Relaxed crystal structures

TiW2Co9 (R-3m), relaxed in r2SCAN:
{"group": "R-3m", "cell": {"a": 5.054, "c": 18.432}, "sites": [["Ti", "3a", 0, 0, 0], ["W", "6c", 0, 0, 0.2192], ["Co", "9e", 0.5, 0, 0], ["Co", "18h", 0.4944, 0.5056, 0.222]]}

VFe7Co4 (Immm), relaxed in r2SCAN:
{"group": "Immm", "cell": {"a": 4.016, "b": 5.702, "c": 12.149}, "sites": [["Fe", "2a", 0, 0, 0], ["Fe", "4i", 0, 0, 0.3326], ["Fe", "4j", 0.5, 0, 0.1675], ["Fe", "4h", 0, 0.2518, 0.5], ["Co", "8l", 0, 0.2489, 0.1678], ["V", "2d", 0.5, 0, 0.5]]}

Zn3Co4N5 (I-4m2), relaxed in r2SCAN:
{"group": "I-4m2", "cell": {"a": 3.369, "c": 23.603}, "sites": [["N", "2a", 0, 0, 0], ["N", "4e", 0, 0, 0.3879], ["N", "4e", 0, 0, 0.1956], ["Zn", "4f", 0, 0.5, 0.0376], ["Co", "4f", 0, 0.5, 0.1452], ["Co", "4f", 0, 0.5, 0.8447], ["Zn", "2c", 0, 0.5, 0.25]]}

MnFe4Co6Si (C2/m), relaxed in r2SCAN:
{"group": "C2/m", "cell": {"a": 8.029, "b": 5.637, "c": 6.339, "beta": 108.44}, "sites": [["Si", "2a", 0, 0, 0], ["Mn", "2b", 0, 0.5, 0], ["Fe", "4i", 0.1665, 0, 0.6695], ["Fe", "4i", 0.3326, 0, 0.3334], ["Co", "4e", 0.25, 0.25, 0], ["Co", "8j", 0.0842, 0.2476, 0.3369]]}

Fe6Co5Si (Imm2), relaxed in r2SCAN:
{"group": "Imm2", "cell": {"a": 3.991, "b": 11.993, "c": 5.646}, "sites": [["Fe", "2a", 0, 0, 0], ["Fe", "4d", 0, 0.3337, -0.0012], ["Fe", "4d", 0, 0.3337, 0.4998], ["Fe", "2b", 0, 0.5, 0.7498], ["Co", "2b", 0, 0.5, 0.2467], ["Co", "4d", 0, 0.1675, 0.2497], ["Co", "4d", 0, 0.1665, 0.7497], ["Si", "2a", 0, 0, 0.4979]]}

MnFe4Co6Si (Immm), relaxed in r2SCAN:
{"group": "Immm", "cell": {"a": 4.003, "b": 5.645, "c": 12.041}, "sites": [["Mn", "2a", 0, 0, 0], ["Fe", "4i", 0, 0, 0.3333], ["Fe", "4j", 0.5, 0, 0.1654], ["Co", "4h", 0, 0.2432, 0.5], ["Co", "8l", 0, 0.2526, 0.1685], ["Si", "2d", 0.5, 0, 0.5]]}

YThCo10 (P6/mmm), relaxed in r2SCAN:
{"group": "P6/mmm", "cell": {"a": 4.95, "c": 7.893}, "sites": [["Y", "1a", 0, 0, 0], ["Th", "1b", 0, 0, 0.5], ["Co", "2c", "1/3", "2/3", 0], ["Co", "2d", "1/3", "2/3", 0.5], ["Co", "6i", 0.5, 0, 0.2464]]}

YThCo10 (Cmmm), no spin, relaxed in r2SCAN:
{"group": "Cmmm", "cell": {"a": 4.862, "b": 8.412, "c": 7.667}, "sites": [["Y", "2a", 0, 0, 0], ["Th", "2d", 0, 0, 0.5], ["Co", "4i", 0, 0.3561, 0], ["Co", "4j", 0, 0.3095, 0.5], ["Co", "4l", 0, 0.5, 0.2622], ["Co", "8m", 0.25, 0.25, 0.2378]]}

YThCo10 (Cmmm), relaxed in r2SCAN:
{"group": "Cmmm", "cell": {"a": 5.094, "b": 8.509, "c": 7.801}, "sites": [["Y", "2a", 0, 0, 0], ["Th", "2d", 0, 0, 0.5], ["Co", "4i", 0, 0.3279, 0], ["Co", "4j", 0, 0.3158, 0.5], ["Co", "4l", 0, 0.5, 0.2477], ["Co", "8m", 0.25, 0.25, 0.2472]]}
